Relaxed surfaces of Mn2Ga5 (P4/mbm)

Miller indices refer to the conventional cell with roughly a = 8.9 Å, c = 2.7 Å. A slab's termination, or an adsorbate's site, needn't be the most stable one. Unless it was free, the lattice is the bulk crystal's, which may come from another functional.

A (100) slab (20 Ga and 8 Mn atoms, net moment 22.4 μB), relaxed in RPBE:
28
Lattice="2.7256 0 0 0 17.866 0 0 0 23.213" pbc="T T F"
Ga 1.363 12.856 7.07
Ga 1.363 7.232 7.354
Ga 1.363 15.759 7.522
Ga 1.363 0.524 8.771
Ga 1.363 9.567 8.839
Mn 0 2.783 8.982
Mn 0 11.775 9.111
Ga 1.363 5.066 9.151
Ga 1.363 13.994 9.603
Mn 0 7.358 9.909
Mn 0 16.32 9.938
Ga 1.363 2.758 11.204
Ga 1.363 11.77 11.382
Ga 1.363 0 11.607
Ga 1.363 8.933 11.607
Ga 1.363 6.096 11.831
Ga 1.363 15.108 12.009
Mn 0 1.546 13.275
Mn 0 10.508 13.304
Ga 1.363 3.872 13.61
Mn 0 6.091 14.102
Ga 1.363 12.8 14.062
Mn 0 15.083 14.231
Ga 1.363 8.299 14.374
Ga 1.363 17.342 14.442
Ga 1.363 2.107 15.691
Ga 1.363 10.634 15.859
Ga 1.363 5.01 16.143

A (100) slab with H added as an adsorbate (40 Ga, 1 H and 16 Mn atoms, net moment 44.1 μB), relaxed in RPBE with the first 34 atoms held:
57
Lattice="5.4512 0 0 0 17.866 0 0 0 23.213" pbc="T T F"
Ga 1.363 12.856 5.82
Ga 4.088 12.856 5.82
Ga 1.363 7.232 6.104
Ga 4.088 7.232 6.104
Ga 1.363 15.759 6.272
Ga 4.088 15.759 6.272
Ga 1.363 0.524 7.521
Ga 4.088 0.524 7.521
Ga 1.363 9.567 7.589
Ga 4.088 9.567 7.589
Mn 0 2.783 7.732
Mn 2.726 2.783 7.732
Ga 1.363 5.066 7.901
Ga 4.088 5.066 7.901
Mn 0 11.775 7.861
Mn 2.726 11.775 7.861
Ga 1.363 13.994 8.353
Ga 4.088 13.994 8.353
Mn 0 7.358 8.659
Mn 2.726 7.358 8.659
Mn 0 16.32 8.688
Mn 2.726 16.32 8.688
Ga 1.363 2.758 9.954
Ga 4.088 2.758 9.954
Ga 1.363 11.77 10.132
Ga 4.088 11.77 10.132
Ga 1.363 0 10.357
Ga 4.088 0 10.357
Ga 1.363 8.933 10.357
Ga 4.088 8.933 10.357
Ga 1.363 6.096 10.581
Ga 4.088 6.096 10.581
Ga 1.363 15.108 10.759
Ga 4.088 15.108 10.759
Mn 2.731 1.554 12.017
Mn 5.445 1.554 12.017
Mn 2.726 10.489 12.056
Mn 5.447 10.49 12.056
Ga 1.366 3.868 12.365
Ga 4.092 3.867 12.363
Ga 1.366 12.742 12.725
Ga 4.091 12.812 12.764
Mn 0.002 6.086 12.851
Mn 2.729 6.086 12.851
Mn 0.051 15.058 13.043
Mn 2.676 15.058 13.042
Ga 1.367 8.291 13.113
Ga 4.093 8.298 13.106
Ga 4.089 17.308 13.143
Ga 1.364 17.38 13.111
H 1.364 14.936 14.178
Ga 1.352 2.123 14.45
Ga 4.078 2.093 14.435
Ga 1.334 10.62 14.627
Ga 4.059 10.66 14.613
Ga 1.367 5.009 14.897
Ga 4.092 4.996 14.894

A (100) slab with OH added as an adsorbate (40 Ga, 1 H, 16 Mn and 1 O atoms, net moment 44.5 μB), relaxed in RPBE with the first 34 atoms held:
58
Lattice="5.4512 0 0 0 17.866 0 0 0 23.213" pbc="T T F"
Ga 1.363 12.856 5.82
Ga 4.088 12.856 5.82
Ga 1.363 7.232 6.104
Ga 4.088 7.232 6.104
Ga 1.363 15.759 6.272
Ga 4.088 15.759 6.272
Ga 1.363 0.524 7.521
Ga 4.088 0.524 7.521
Ga 1.363 9.567 7.589
Ga 4.088 9.567 7.589
Mn 0 2.783 7.732
Mn 2.726 2.783 7.732
Ga 1.363 5.066 7.901
Ga 4.088 5.066 7.901
Mn 0 11.775 7.861
Mn 2.726 11.775 7.861
Ga 1.363 13.994 8.353
Ga 4.088 13.994 8.353
Mn 0 7.358 8.659
Mn 2.726 7.358 8.659
Mn 0 16.32 8.688
Mn 2.726 16.32 8.688
Ga 1.363 2.758 9.954
Ga 4.088 2.758 9.954
Ga 1.363 11.77 10.132
Ga 4.088 11.77 10.132
Ga 1.363 0 10.357
Ga 4.088 0 10.357
Ga 1.363 8.933 10.357
Ga 4.088 8.933 10.357
Ga 1.363 6.096 10.581
Ga 4.088 6.096 10.581
Ga 1.363 15.108 10.759
Ga 4.088 15.108 10.759
Mn 0.008 1.593 11.991
Mn 2.718 1.593 11.991
Mn 0.009 10.46 12.054
Mn 2.717 10.46 12.054
Ga 1.363 3.889 12.366
Ga 4.088 3.889 12.363
Ga 4.088 12.717 12.599
Ga 1.363 12.797 12.77
Mn 2.726 6.103 12.85
Mn 5.45 6.103 12.85
Ga 4.088 17.449 13.043
Ga 1.363 8.301 13.124
Ga 4.088 8.304 13.119
Mn 2.772 15.053 13.137
Mn 5.404 15.053 13.137
Ga 1.363 17.353 13.113
Ga 1.363 2.117 14.431
Ga 4.088 2.15 14.446
Ga 1.363 10.673 14.623
Ga 4.088 10.698 14.588
O 4.088 14.926 14.702
Ga 1.363 5.024 14.896
Ga 4.088 5.035 14.897
H 4.088 14.072 15.171

A (100) slab with OH added as an adsorbate (40 Ga, 1 H, 16 Mn and 1 O atoms, net moment 43.7 μB), relaxed in RPBE with the first 34 atoms held:
58
Lattice="5.4512 0 0 0 17.866 0 0 0 23.213" pbc="T T F"
Ga 1.363 12.856 5.82
Ga 4.088 12.856 5.82
Ga 1.363 7.232 6.104
Ga 4.088 7.232 6.104
Ga 1.363 15.759 6.272
Ga 4.088 15.759 6.272
Ga 1.363 0.524 7.521
Ga 4.088 0.524 7.521
Ga 1.363 9.567 7.589
Ga 4.088 9.567 7.589
Mn 0 2.783 7.732
Mn 2.726 2.783 7.732
Ga 1.363 5.066 7.901
Ga 4.088 5.066 7.901
Mn 0 11.775 7.861
Mn 2.726 11.775 7.861
Ga 1.363 13.994 8.353
Ga 4.088 13.994 8.353
Mn 0 7.358 8.659
Mn 2.726 7.358 8.659
Mn 0 16.32 8.688
Mn 2.726 16.32 8.688
Ga 1.363 2.758 9.954
Ga 4.088 2.758 9.954
Ga 1.363 11.77 10.132
Ga 4.088 11.77 10.132
Ga 1.363 0 10.357
Ga 4.088 0 10.357
Ga 1.363 8.933 10.357
Ga 4.088 8.933 10.357
Ga 1.363 6.096 10.581
Ga 4.088 6.096 10.581
Ga 1.363 15.108 10.759
Ga 4.088 15.108 10.759
Mn 0.013 1.554 12.035
Mn 2.706 1.548 12.058
Mn 0 10.492 12.055
Mn 2.726 10.491 12.055
Ga 1.358 3.898 12.299
Ga 4.083 3.922 12.277
Ga 1.365 12.798 12.794
Ga 4.093 12.802 12.788
Mn 0.01 6.084 12.873
Mn 2.708 6.086 12.867
Mn 0.009 15.089 12.973
Mn 2.727 15.08 12.973
Ga 1.359 8.299 13.112
Ga 4.086 8.284 13.108
Ga 4.097 17.349 13.114
Ga 1.379 17.322 13.426
Ga 4.089 2.19 14.281
Ga 1.358 2.144 14.468
Ga 4.09 10.644 14.606
Ga 1.364 10.651 14.617
Ga 1.359 4.891 14.899
Ga 4.08 4.997 14.862
O 1.482 0.316 15.355
H 0.683 0.103 15.87

A (100) slab (40 Ga and 16 Mn atoms, net moment 44.4 μB), relaxed in RPBE with the first 34 atoms held:
56
Lattice="5.4512 0 0 0 17.866 0 0 0 23.213" pbc="T T F"
Ga 1.363 12.856 5.82
Ga 4.088 12.856 5.82
Ga 1.363 7.232 6.104
Ga 4.088 7.232 6.104
Ga 1.363 15.759 6.272
Ga 4.088 15.759 6.272
Ga 1.363 0.524 7.521
Ga 4.088 0.524 7.521
Ga 1.363 9.567 7.589
Ga 4.088 9.567 7.589
Mn 0 2.783 7.732
Mn 2.726 2.783 7.732
Ga 1.363 5.066 7.901
Ga 4.088 5.066 7.901
Mn 0 11.775 7.861
Mn 2.726 11.775 7.861
Ga 1.363 13.994 8.353
Ga 4.088 13.994 8.353
Mn 0 7.358 8.659
Mn 2.726 7.358 8.659
Mn 0 16.32 8.688
Mn 2.726 16.32 8.688
Ga 1.363 2.758 9.954
Ga 4.088 2.758 9.954
Ga 1.363 11.77 10.132
Ga 4.088 11.77 10.132
Ga 1.363 0 10.357
Ga 4.088 0 10.357
Ga 1.363 8.933 10.357
Ga 4.088 8.933 10.357
Ga 1.363 6.096 10.581
Ga 4.088 6.096 10.581
Ga 1.363 15.108 10.759
Ga 4.088 15.108 10.759
Mn 0 1.546 12.019
Mn 2.726 1.546 12.019
Mn 0.001 10.498 12.049
Mn 2.724 10.498 12.049
Ga 1.363 3.87 12.362
Ga 4.088 3.873 12.358
Ga 1.363 12.8 12.812
Ga 4.088 12.804 12.765
Mn 0.001 6.094 12.851
Mn 2.724 6.094 12.851
Mn 0.001 15.09 12.986
Mn 2.725 15.09 12.986
Ga 1.363 8.304 13.123
Ga 4.088 8.3 13.108
Ga 4.088 17.349 13.179
Ga 1.363 17.35 13.19
Ga 1.363 2.114 14.437
Ga 4.088 2.124 14.438
Ga 1.363 10.652 14.623
Ga 4.088 10.658 14.605
Ga 1.363 4.999 14.893
Ga 4.088 4.997 14.891

A (100) slab with N added as an adsorbate (40 Ga, 16 Mn and 1 N atoms, net moment 42.4 μB), relaxed in RPBE with the first 34 atoms held:
57
Lattice="5.4512 0 0 0 17.866 0 0 0 23.213" pbc="T T F"
Ga 1.363 12.856 5.82
Ga 4.088 12.856 5.82
Ga 1.363 7.232 6.104
Ga 4.088 7.232 6.104
Ga 1.363 15.759 6.272
Ga 4.088 15.759 6.272
Ga 1.363 0.524 7.521
Ga 4.088 0.524 7.521
Ga 1.363 9.567 7.589
Ga 4.088 9.567 7.589
Mn 0 2.783 7.732
Mn 2.726 2.783 7.732
Ga 1.363 5.066 7.901
Ga 4.088 5.066 7.901
Mn 0 11.775 7.861
Mn 2.726 11.775 7.861
Ga 1.363 13.994 8.353
Ga 4.088 13.994 8.353
Mn 0 7.358 8.659
Mn 2.726 7.358 8.659
Mn 0 16.32 8.688
Mn 2.726 16.32 8.688
Ga 1.363 2.758 9.954
Ga 4.088 2.758 9.954
Ga 1.363 11.77 10.132
Ga 4.088 11.77 10.132
Ga 1.363 0 10.357
Ga 4.088 0 10.357
Ga 1.363 8.933 10.357
Ga 4.088 8.933 10.357
Ga 1.363 6.096 10.581
Ga 4.088 6.096 10.581
Ga 1.363 15.108 10.759
Ga 4.088 15.108 10.759
Mn 2.73 1.586 11.976
Mn 5.446 1.586 11.976
Mn 2.732 10.496 12.059
Mn 5.445 10.496 12.059
Ga 1.363 3.821 12.493
Ga 4.088 3.849 12.481
Ga 1.363 12.786 12.68
Mn 0.006 6.083 12.821
Mn 2.72 6.083 12.821
Ga 4.088 12.853 12.8
Mn 0.066 15.091 13.006
Mn 2.659 15.091 13.006
Ga 4.088 17.326 12.97
Ga 1.363 8.295 13.081
Ga 4.088 8.293 13.099
Ga 1.363 17.783 13.48
N 1.363 15.89 14.014
Ga 4.088 1.849 14.483
Ga 1.363 10.683 14.597
Ga 4.088 10.68 14.593
Ga 1.363 2.343 14.864
Ga 4.088 5.446 14.948
Ga 1.363 5.127 14.953

A (100) slab with O added as an adsorbate (40 Ga, 16 Mn and 1 O atoms, net moment 44 μB), relaxed in RPBE with the first 34 atoms held:
57
Lattice="5.4512 0 0 0 17.866 0 0 0 23.213" pbc="T T F"
Ga 1.363 12.856 5.82
Ga 4.088 12.856 5.82
Ga 1.363 7.232 6.104
Ga 4.088 7.232 6.104
Ga 1.363 15.759 6.272
Ga 4.088 15.759 6.272
Ga 1.363 0.524 7.521
Ga 4.088 0.524 7.521
Ga 1.363 9.567 7.589
Ga 4.088 9.567 7.589
Mn 0 2.783 7.732
Mn 2.726 2.783 7.732
Ga 1.363 5.066 7.901
Ga 4.088 5.066 7.901
Mn 0 11.775 7.861
Mn 2.726 11.775 7.861
Ga 1.363 13.994 8.353
Ga 4.088 13.994 8.353
Mn 0 7.358 8.659
Mn 2.726 7.358 8.659
Mn 0 16.32 8.688
Mn 2.726 16.32 8.688
Ga 1.363 2.758 9.954
Ga 4.088 2.758 9.954
Ga 1.363 11.77 10.132
Ga 4.088 11.77 10.132
Ga 1.363 0 10.357
Ga 4.088 0 10.357
Ga 1.363 8.933 10.357
Ga 4.088 8.933 10.357
Ga 1.363 6.096 10.581
Ga 4.088 6.096 10.581
Ga 1.363 15.108 10.759
Ga 4.088 15.108 10.759
Mn 2.729 1.584 11.972
Mn 5.448 1.584 11.972
Mn 2.732 10.495 12.053
Mn 5.445 10.495 12.053
Ga 1.363 3.813 12.512
Ga 4.088 3.84 12.49
Ga 1.363 12.758 12.736
Mn 0.006 6.08 12.814
Mn 2.72 6.08 12.814
Ga 4.088 12.82 12.788
Mn 0.023 15.097 13.04
Mn 2.702 15.097 13.04
Ga 4.088 17.375 12.999
Ga 1.363 8.291 13.09
Ga 4.088 8.288 13.095
Ga 1.363 17.823 13.488
O 1.363 15.993 14.137
Ga 4.088 1.861 14.53
Ga 1.363 10.629 14.614
Ga 4.088 10.661 14.597
Ga 1.363 2.356 14.912
Ga 4.088 5.457 14.946
Ga 1.363 5.145 14.952
